Relaxed structures from a DFT study of O on N's site next to P on Si's site in Si3N4 (P63/m)

They can include metastable forms and reference structures, such as a clean host or a free molecule. Learned potentials proposed many of the starting structures, and made any amorphous part.

A periodic cell (N95OPSi71, charge -2), relaxed in DD-r2SCAN (24.8% exact exchange):
168
Lattice="0 -13.1054 0 11.3496 -6.5527 0 -3.7832 6.5527 11.5686" pbc="T T T"
N 8.859 -6.346 0.648
N 8.569 -15.248 0.708
Si 5.379 -14.62 0.732
Si 9.965 -14.242 0.721
N 5.178 -12.903 0.723
N 1.337 -11.151 0.728
N 8.936 -11.139 0.725
Si -0.233 -10.401 0.72
Si 7.356 -10.445 0.73
N 0.003 -8.7 0.693
N 4.798 -8.731 0.726
N 7.578 -8.747 0.749
Si 1.583 -8.052 0.719
Si 9.162 -8.036 0.742
Si 6.203 -7.71 0.731
N 1.412 -6.339 0.725
N 5.159 -4.604 0.724
Si 3.586 -3.9 0.727
N 1.065 -2.224 0.717
N 3.801 -2.191 0.729
Si 2.417 -1.168 0.731
N 10.254 -17.275 2.15
N 10.097 -8.4 2.132
N 7.591 -4.386 2.132
Si 7.8 -15.803 2.164
N 6.218 -15.067 2.169
N 2.376 -13.326 2.178
N 9.933 -13.307 2.171
Si 5.145 -11.958 2.168
Si 2.17 -11.606 2.175
Si 9.752 -11.59 2.181
N 6.548 -10.955 2.167
N 3.763 -10.931 2.166
Si 3.974 -9.219 2.168
N 2.397 -8.522 2.163
N 6.151 -6.777 2.175
Si 9.043 -5.456 2.157
Si 1.382 -5.407 2.174
Si 6.023 -5.049 2.167
N -0.008 -4.396 2.16
N 2.785 -4.403 2.168
Si 0.233 -2.699 2.183
P -0.929 -0.378 3.072
N 8.571 -15.262 3.622
Si 5.379 -14.62 3.611
Si 9.959 -14.238 3.627
N 5.18 -12.903 3.611
N 1.351 -11.116 3.612
N 8.911 -11.141 3.614
Si -0.242 -10.406 3.608
Si 7.344 -10.44 3.619
O 7.353 -8.821 3.608
N -0.005 -8.704 3.638
N 4.737 -8.697 3.616
Si 1.581 -8.068 3.618
Si 6.172 -7.717 3.616
N 1.434 -6.356 3.611
N 5.166 -4.597 3.608
Si 3.584 -3.898 3.616
N 1.095 -2.306 3.627
N 3.801 -2.19 3.617
Si 2.395 -1.186 3.622
N 8.856 -6.306 3.653
Si 5.149 -11.957 5.056
Si 2.175 -11.607 5.051
N 3.766 -10.931 5.056
N 6.544 -10.949 5.064
Si 3.972 -9.219 5.062
N 2.396 -8.525 5.072
N 6.149 -6.774 5.059
N -1.419 -6.738 5.066
Si 1.396 -5.422 5.062
Si 8.917 -5.423 5.079
Si 5.983 -5.053 5.059
Si -1.577 -4.99 5.069
N 0.033 -4.421 5.061
N 2.803 -4.42 5.065
N 7.551 -4.364 5.088
Si 0.175 -2.689 5.085
Si 7.775 -2.666 5.063
N 6.204 -1.95 5.062
N 2.372 -0.22 5.059
N -1.034 2.182 5.064
N -1.354 -2.164 5.202
N 8.575 -15.266 6.513
N 5.179 -12.901 6.5
N 1.356 -11.152 6.505
N 8.906 -11.191 6.526
Si -0.225 -10.447 6.503
Si 7.357 -10.442 6.507
N -0.012 -8.736 6.519
N 4.782 -8.719 6.504
N 7.554 -8.745 6.51
Si 1.571 -8.072 6.515
Si 9.18 -8.102 6.451
Si -1.384 -7.69 6.504
Si 6.197 -7.715 6.505
N 1.416 -6.359 6.517
N 8.967 -6.358 6.529
N 5.154 -4.599 6.511
Si 3.578 -3.896 6.51
N 1.07 -2.219 6.529
N 3.799 -2.189 6.509
Si 5.373 -1.511 6.505
Si 2.409 -1.169 6.509
Si 5.153 -11.954 7.941
N 3.775 -10.922 7.94
Si 3.986 -9.215 7.95
Si 0.188 -2.653 7.94
Si 2.193 1.504 7.947
N 6.541 -10.934 7.953
N 2.405 -8.523 7.96
N -1.397 -6.763 7.964
N 6.157 -6.759 7.951
Si 1.366 -5.399 7.951
Si -1.594 -5.046 7.959
Si 5.986 -5.043 7.953
N -0.011 -4.372 7.958
N 2.775 -4.399 7.958
N 7.567 -4.371 7.966
Si 7.776 -2.665 7.957
N 6.2 -1.958 7.953
N -1.377 -1.948 7.988
N 2.381 -0.21 7.953
Si -2.409 1.133 7.955
N -1.019 2.167 7.959
Si 7.346 -10.441 9.399
N -0.002 -8.74 9.408
N 4.79 -8.708 9.392
N 7.561 -8.734 9.405
Si 1.577 -8.062 9.403
Si -1.377 -7.706 9.406
Si 6.191 -7.698 9.397
N 1.395 -6.346 9.4
N -2.43 -4.605 9.408
N 5.151 -4.588 9.4
Si 3.572 -3.892 9.402
N 1.012 -2.181 9.401
N 3.781 -2.185 9.405
Si -2.2 -1.507 9.403
Si 5.367 -1.507 9.402
Si 2.398 -1.158 9.399
N -2.392 0.21 9.416
N 5.179 0.209 9.377
N 1.362 1.952 9.394
Si -0.211 2.657 9.399
N -2.771 4.386 9.402
Si 5.131 -11.947 10.824
N 3.766 -10.904 10.806
N 6.533 -10.925 10.841
Si 3.987 -9.204 10.839
N 2.412 -8.502 10.844
N 6.155 -6.747 10.84
Si 1.365 -5.403 10.848
Si 5.984 -5.032 10.847
N 2.767 -4.392 10.849
N 7.565 -4.365 10.847
Si 0.205 -2.663 10.845
N 6.2 -1.957 10.84
N 2.363 -0.215 10.844
Si 2.196 1.505 10.843
N -1.005 2.16 10.847
N -1.404 -6.764 10.856
Si -1.602 -5.047 10.856
N -0.014 -4.373 10.852
Si 7.776 -2.657 10.855
N -1.367 -1.957 10.854
Si -2.409 1.157 10.851

A periodic cell (N95OPSi71, charge +2), relaxed in r2SCAN:
168
Lattice="0 -13.173 0 11.4081 -6.5865 0 -3.8027 6.5865 11.6245" pbc="T T T"
N 8.626 -15.355 0.73
Si 5.392 -14.694 0.726
Si 10.027 -14.333 0.726
N 5.226 -12.964 0.732
N 1.379 -11.2 0.729
N 8.986 -11.192 0.729
Si -0.205 -10.503 0.726
Si 7.4 -10.502 0.716
N 0.001 -8.786 0.735
N 4.821 -8.76 0.721
Si 1.594 -8.106 0.726
Si 9.168 -8.094 0.713
Si 6.213 -7.743 0.714
N 1.404 -6.381 0.729
N 9.017 -6.383 0.724
N 5.175 -4.623 0.73
Si 3.589 -3.909 0.725
N 3.795 -2.193 0.729
N 0.986 -2.147 0.744
Si 2.42 -1.146 0.729
N 7.599 -8.782 0.78
Si 8.985 -5.42 2.149
N 10.395 -17.609 2.188
Si 7.819 -15.841 2.182
N 6.229 -15.155 2.18
N 2.403 -13.37 2.182
N 9.994 -13.379 2.182
Si 5.177 -12.021 2.18
Si 9.822 -11.665 2.168
Si 2.213 -11.648 2.18
N 3.809 -10.973 2.185
N 6.589 -10.97 2.187
Si 4.015 -9.264 2.168
N 2.442 -8.547 2.184
N 6.225 -6.793 2.18
Si 1.384 -5.434 2.179
Si 6.012 -5.051 2.178
N -0.007 -4.383 2.185
N 2.774 -4.4 2.181
N 7.611 -4.398 2.198
Si 0.239 -2.687 2.194
N 9.988 -8.537 2.257
N 8.628 -15.352 3.635
Si 5.4 -14.698 3.634
Si 10.03 -14.332 3.634
N 5.233 -12.966 3.633
N 1.381 -11.197 3.633
N 8.995 -11.18 3.633
Si 7.403 -10.601 3.633
Si -0.202 -10.499 3.633
N 0.002 -8.785 3.631
N 4.868 -8.782 3.632
O 7.685 -8.741 3.633
Si 1.593 -8.104 3.632
P 9.269 -8.053 3.633
Si 6.152 -7.671 3.632
N 1.4 -6.378 3.633
N 8.999 -6.448 3.633
N 5.171 -4.63 3.633
Si 3.587 -3.908 3.633
N 1.017 -2.152 3.632
N 3.806 -2.194 3.635
Si 2.441 -1.139 3.633
N -1.42 -1.951 5.008
Si 5.177 -12.021 5.085
Si 2.213 -11.647 5.087
N 3.809 -10.974 5.081
N 6.59 -10.971 5.079
Si 4.015 -9.264 5.095
N 2.442 -8.546 5.079
N -1.415 -6.793 5.085
N 6.225 -6.793 5.085
Si 1.383 -5.434 5.088
Si 8.985 -5.42 5.117
Si -1.586 -5.079 5.098
Si 6.012 -5.051 5.088
N -0.007 -4.383 5.079
N 2.774 -4.399 5.085
N 7.611 -4.398 5.07
Si 0.238 -2.687 5.071
Si 7.819 -2.669 5.088
N 6.229 -1.983 5.089
N 2.404 -0.198 5.084
N -1.014 2.15 5.077
N 8.625 -15.355 6.541
N 5.228 -12.965 6.534
N 1.379 -11.201 6.537
N 8.987 -11.191 6.536
Si -0.205 -10.502 6.54
Si 7.401 -10.503 6.549
N 0.001 -8.786 6.525
N 4.822 -8.762 6.541
N 7.599 -8.782 6.487
Si 1.594 -8.105 6.537
Si -1.381 -7.746 6.542
N 1.404 -6.38 6.537
N 9.016 -6.383 6.541
N 5.175 -4.624 6.536
Si 3.589 -3.91 6.54
N 3.796 -2.193 6.542
N 0.986 -2.146 6.521
Si 5.393 -1.522 6.542
Si 2.42 -1.146 6.536
Si 9.168 -8.093 6.552
Si 6.212 -7.744 6.55
Si 5.185 -12.018 7.99
N 3.805 -10.978 7.991
N 6.588 -10.994 7.99
Si 4.008 -9.261 7.998
N 2.426 -8.556 7.99
N -1.413 -6.793 7.991
N 6.201 -6.794 7.991
Si 1.382 -5.432 7.993
Si -1.589 -5.07 7.997
Si 6.014 -5.067 7.993
N 0 -4.389 7.984
N 2.78 -4.405 7.991
N 7.605 -4.393 7.986
Si 0.205 -2.675 7.986
Si 7.814 -2.673 7.996
N -1.387 -1.976 7.972
N 6.225 -1.976 7.997
N 2.395 -0.205 7.99
Si -2.419 1.162 8.005
Si 2.211 1.521 7.993
N -1.017 2.174 7.99
Si 7.398 -10.499 9.447
N -0.003 -8.781 9.442
N 4.819 -8.763 9.448
N 7.603 -8.782 9.432
Si 1.589 -8.105 9.445
Si -1.384 -7.741 9.447
Si 6.219 -7.744 9.448
N 1.41 -6.379 9.447
N -2.425 -4.613 9.445
N 5.177 -4.618 9.444
Si 3.592 -3.913 9.443
N 1.011 -2.17 9.435
Si -2.215 -1.52 9.444
Si 5.39 -1.521 9.447
Si 2.418 -1.155 9.44
N -2.392 0.204 9.446
N 5.217 0.204 9.443
N 1.375 1.969 9.446
Si -0.209 2.677 9.446
N 3.799 -2.196 9.462
N -2.792 4.414 9.453
Si 5.186 -12.011 10.885
N 3.803 -10.979 10.907
N 6.59 -11 10.9
Si 4.009 -9.259 10.9
N 2.423 -8.56 10.9
N -1.411 -6.791 10.9
N 6.195 -6.794 10.901
Si 1.382 -5.432 10.898
Si -1.59 -5.066 10.898
Si 6.016 -5.07 10.893
N 0.002 -4.391 10.9
N 2.784 -4.405 10.901
N 7.606 -4.39 10.904
Si 0.206 -2.675 10.888
Si 7.811 -2.676 10.902
N -1.377 -1.97 10.894
N 6.218 -1.978 10.919
N 2.399 -0.207 10.898
Si -2.419 1.155 10.9
Si 2.21 1.52 10.896
N -1.022 2.18 10.899

A periodic cell (N95OPSi71), relaxed in r2SCAN:
168
Lattice="0 -13.173 0 11.4081 -6.5865 0 -3.8027 6.5865 11.6245" pbc="T T T"
N 8.623 -15.343 0.728
Si 5.381 -14.703 0.724
Si 10.029 -14.327 0.724
N 5.144 -12.99 0.713
N 1.372 -11.199 0.715
N 9.009 -11.2 0.743
Si -0.21 -10.492 0.706
N 0.004 -8.778 0.715
N 4.825 -8.774 0.727
Si 1.596 -8.103 0.725
Si 9.183 -8.114 0.737
Si 6.224 -7.75 0.735
N 1.413 -6.378 0.728
N 9.011 -6.384 0.726
N 5.181 -4.612 0.727
Si 3.593 -3.918 0.727
N 1.009 -2.164 0.727
N 3.791 -2.204 0.728
Si 2.418 -1.151 0.723
Si 7.409 -10.535 0.812
N 7.593 -8.806 0.786
N 10.394 -17.569 2.163
Si 7.815 -15.839 2.183
N 6.226 -15.132 2.182
N 2.386 -13.372 2.175
N 10.017 -13.375 2.176
Si 5.119 -12.048 2.166
Si 2.199 -11.647 2.172
Si 9.871 -11.645 2.174
N 6.638 -11.183 2.238
N 3.791 -10.962 2.17
Si 4.022 -9.251 2.185
N 10.019 -8.559 2.19
N 2.436 -8.547 2.181
N 6.184 -6.787 2.177
Si 1.399 -5.431 2.182
Si 8.995 -5.418 2.174
Si 6.016 -5.062 2.18
N 0.029 -4.375 2.188
N 2.798 -4.42 2.184
N 7.606 -4.384 2.178
Si 0.208 -2.654 2.184
N 8.638 -15.363 3.633
Si 5.378 -14.7 3.634
Si 10.029 -14.325 3.632
N 5.071 -12.987 3.633
P 7.458 -11.908 3.632
N 1.371 -11.198 3.63
N 9.02 -11.175 3.631
Si -0.214 -10.491 3.627
N 0.005 -8.776 3.629
N 4.853 -8.765 3.632
O 7.634 -8.576 3.634
Si 1.595 -8.101 3.632
Si 9.192 -8.076 3.632
Si 6.236 -7.724 3.634
N 1.415 -6.377 3.635
N 9.063 -6.347 3.631
N 5.186 -4.609 3.637
Si 3.597 -3.918 3.639
N 1.014 -2.154 3.633
N 3.791 -2.205 3.635
Si 2.424 -1.145 3.633
N 6.638 -11.182 5.027
Si 5.12 -12.048 5.1
Si 2.2 -11.647 5.088
N 3.792 -10.962 5.093
Si 4.023 -9.251 5.08
N 2.437 -8.547 5.083
N -1.391 -6.789 5.087
N 6.183 -6.786 5.091
Si 1.4 -5.431 5.088
Si 8.994 -5.418 5.086
Si -1.537 -5.058 5.088
Si 6.015 -5.062 5.093
N 0.03 -4.375 5.077
N 2.799 -4.419 5.095
N 7.606 -4.384 5.091
Si 0.208 -2.654 5.081
Si 7.814 -2.666 5.084
N -1.389 -1.972 5.075
N 6.225 -1.96 5.086
N 2.387 -0.199 5.091
N -1.015 2.19 5.089
N 8.621 -15.342 6.539
N 1.373 -11.2 6.545
N 9.009 -11.198 6.519
Si -0.209 -10.492 6.542
Si 7.409 -10.535 6.453
N 0.005 -8.778 6.541
N 4.826 -8.774 6.538
N 7.593 -8.806 6.481
Si 1.597 -8.102 6.538
Si 9.183 -8.114 6.527
Si -1.379 -7.741 6.539
Si 6.224 -7.749 6.533
N 1.414 -6.377 6.542
N 9.009 -6.385 6.535
N 5.18 -4.613 6.548
N 1.009 -2.164 6.538
N 3.79 -2.204 6.545
Si 5.38 -1.531 6.544
Si 2.418 -1.152 6.543
N 5.145 -12.99 6.552
Si 3.592 -3.918 6.556
N 6.597 -11.014 7.939
Si 5.183 -12.023 7.987
N 3.802 -10.98 7.997
Si 4.013 -9.265 7.992
N 2.43 -8.555 7.992
N -1.409 -6.792 7.991
N 6.199 -6.798 7.987
Si 1.384 -5.43 7.997
Si -1.589 -5.067 7.984
Si 6.013 -5.071 7.998
N 0.002 -4.39 7.987
N 2.787 -4.413 8.014
N 7.605 -4.393 7.995
Si 0.203 -2.672 7.989
Si 7.812 -2.675 7.992
N -1.386 -1.974 7.983
N 6.224 -1.974 7.995
N 2.387 -0.208 7.999
Si -2.422 1.152 7.99
Si 2.211 1.517 7.997
N -1.02 2.176 7.992
Si 7.391 -10.505 9.408
N -0.002 -8.783 9.445
N 4.82 -8.765 9.445
N 7.602 -8.787 9.424
Si 1.591 -8.105 9.445
Si -1.386 -7.743 9.443
Si 6.223 -7.745 9.442
N 1.41 -6.381 9.447
N -2.429 -4.617 9.432
N 1.013 -2.177 9.444
Si -2.215 -1.523 9.44
N -2.395 0.203 9.444
N 5.214 0.204 9.444
N 1.375 1.967 9.45
Si -0.21 2.673 9.446
N -2.791 4.412 9.446
N 5.176 -4.622 9.454
Si 3.59 -3.919 9.481
N 3.797 -2.2 9.466
Si 5.389 -1.522 9.45
Si 2.417 -1.159 9.45
Si 5.186 -12.02 10.895
N 3.804 -10.979 10.9
N 6.587 -10.996 10.876
Si 4.012 -9.262 10.9
N 2.426 -8.558 10.899
N -1.418 -6.792 10.893
N 6.199 -6.794 10.895
Si 1.379 -5.435 10.903
Si -1.595 -5.068 10.887
Si 6.017 -5.069 10.903
N -0.002 -4.393 10.89
N 2.795 -4.427 10.949
N 7.608 -4.391 10.901
Si 0.208 -2.679 10.897
Si 7.808 -2.672 10.901
N -1.375 -1.969 10.895
N 6.218 -1.976 10.906
N 2.396 -0.212 10.906
Si -2.421 1.154 10.897
Si 2.213 1.515 10.902
N -1.018 2.172 10.899

A periodic cell (N95OPSi71, charge -2), relaxed in r2SCAN:
168
Lattice="0 -13.173 0 11.4081 -6.5865 0 -3.8027 6.5865 11.6245" pbc="T T T"
N 8.905 -6.38 0.65
N 8.613 -15.326 0.711
Si 5.407 -14.695 0.735
Si 10.016 -14.315 0.724
N 5.205 -12.97 0.726
N 1.343 -11.209 0.731
N 8.982 -11.196 0.728
Si -0.234 -10.455 0.724
Si 7.394 -10.499 0.733
N 4.823 -8.775 0.73
N 0.003 -8.745 0.696
Si 1.591 -8.093 0.723
Si 9.209 -8.079 0.743
Si 6.235 -7.75 0.734
N 1.42 -6.372 0.729
N 5.186 -4.628 0.728
Si 3.604 -3.921 0.731
N 1.07 -2.234 0.72
N 3.821 -2.202 0.733
Si 2.429 -1.174 0.734
N 7.617 -8.793 0.752
N 10.146 -8.448 2.142
N 7.631 -4.41 2.142
N 10.307 -17.364 2.16
Si 7.841 -15.886 2.174
N 6.251 -15.145 2.18
N 2.388 -13.395 2.188
N 9.983 -13.375 2.182
Si 5.172 -12.02 2.178
Si 2.181 -11.666 2.185
Si 9.803 -11.649 2.191
N 3.783 -10.988 2.176
N 6.581 -11.013 2.177
Si 3.994 -9.267 2.179
N 2.41 -8.566 2.174
N 6.183 -6.812 2.186
Si 9.092 -5.489 2.169
Si 1.39 -5.435 2.185
Si 6.055 -5.075 2.178
N -0.007 -4.419 2.171
N 2.8 -4.427 2.179
Si 0.234 -2.713 2.194
P -0.934 -0.381 3.089
N 8.615 -15.34 3.639
Si 5.406 -14.696 3.628
Si 10.011 -14.312 3.644
N 5.207 -12.97 3.628
N 1.357 -11.175 3.629
N 8.956 -11.198 3.631
Si -0.243 -10.461 3.626
Si 7.381 -10.495 3.636
O 7.397 -8.865 3.625
N 4.762 -8.741 3.634
Si 1.589 -8.109 3.636
Si 6.203 -7.757 3.634
N 1.442 -6.389 3.629
N 5.192 -4.621 3.626
Si 3.603 -3.919 3.634
N 1.1 -2.317 3.644
N 3.82 -2.202 3.634
Si 2.407 -1.192 3.639
N -0.005 -8.749 3.655
N 8.892 -6.341 3.675
Si 5.175 -12.019 5.08
Si 2.187 -11.668 5.076
N 3.785 -10.987 5.08
N 6.578 -11.006 5.089
Si 3.993 -9.267 5.086
N 2.409 -8.569 5.096
N -1.427 -6.773 5.09
N 6.179 -6.808 5.084
Si 8.961 -5.45 5.106
Si 1.402 -5.449 5.086
Si 6.013 -5.079 5.084
Si -1.585 -5.017 5.093
N 0.032 -4.442 5.085
N 2.816 -4.444 5.09
N 7.589 -4.385 5.114
Si 0.175 -2.7 5.11
Si 7.815 -2.679 5.088
N 6.237 -1.959 5.086
N 2.383 -0.221 5.084
N -1.039 2.193 5.089
N -1.362 -2.17 5.223
N 8.619 -15.344 6.544
N 5.206 -12.968 6.531
N 1.362 -11.21 6.537
Si -0.226 -10.501 6.535
Si 7.395 -10.495 6.538
N 4.807 -8.763 6.536
N 7.594 -8.789 6.539
Si 1.579 -8.114 6.546
Si 9.228 -8.142 6.483
Si 6.23 -7.754 6.536
Si -1.391 -7.729 6.536
N 1.424 -6.392 6.548
N 5.179 -4.623 6.542
Si 3.596 -3.917 6.541
N 3.818 -2.2 6.54
Si 5.401 -1.518 6.536
Si 2.422 -1.175 6.541
N 8.951 -11.249 6.558
N -0.012 -8.78 6.55
N 9.013 -6.391 6.563
N 1.076 -2.23 6.561
Si 5.18 -12.015 7.979
N 3.795 -10.979 7.978
N 6.575 -10.991 7.991
Si 4.007 -9.263 7.988
N 2.418 -8.566 7.999
N -1.405 -6.797 8.002
N 6.189 -6.793 7.989
Si 1.373 -5.427 7.99
Si -1.602 -5.071 7.997
Si 6.016 -5.069 7.992
N -0.011 -4.395 7.997
N 2.789 -4.422 7.997
N 7.607 -4.393 8.005
Si 0.189 -2.666 7.979
Si 7.816 -2.678 7.995
N -1.383 -1.958 8.027
N 6.233 -1.967 7.99
N 2.393 -0.211 7.992
Si -2.421 1.139 7.995
Si 2.205 1.512 7.986
N -1.024 2.178 7.998
Si 7.384 -10.495 9.444
N 4.815 -8.752 9.437
N 7.6 -8.779 9.45
Si 1.586 -8.104 9.448
Si 6.223 -7.738 9.442
N 1.403 -6.379 9.446
N 5.177 -4.612 9.445
Si 3.59 -3.912 9.447
N 1.017 -2.191 9.447
N 3.801 -2.196 9.45
Si -2.211 -1.515 9.449
Si 5.395 -1.515 9.446
Si 2.41 -1.163 9.445
N 5.206 0.21 9.421
N 1.369 1.962 9.44
Si -0.212 2.671 9.445
N -2.784 4.409 9.447
N -0.002 -8.785 9.454
Si -1.384 -7.745 9.451
N -2.443 -4.629 9.454
N -2.403 0.211 9.463
Si 5.158 -12.01 10.876
N 3.786 -10.96 10.858
N 6.567 -10.982 10.893
Si 4.008 -9.252 10.891
N 2.426 -8.546 10.896
N -1.412 -6.799 10.908
N 6.186 -6.781 10.893
Si 1.373 -5.432 10.9
Si -1.61 -5.073 10.908
Si 6.015 -5.058 10.899
N -0.014 -4.396 10.905
N 2.781 -4.415 10.901
N 7.605 -4.388 10.9
Si 0.206 -2.676 10.898
Si 7.817 -2.671 10.907
N -1.374 -1.967 10.907
N 6.232 -1.968 10.89
N 2.374 -0.215 10.897
Si -2.421 1.162 10.904
Si 2.208 1.513 10.896
N -1.01 2.17 10.9
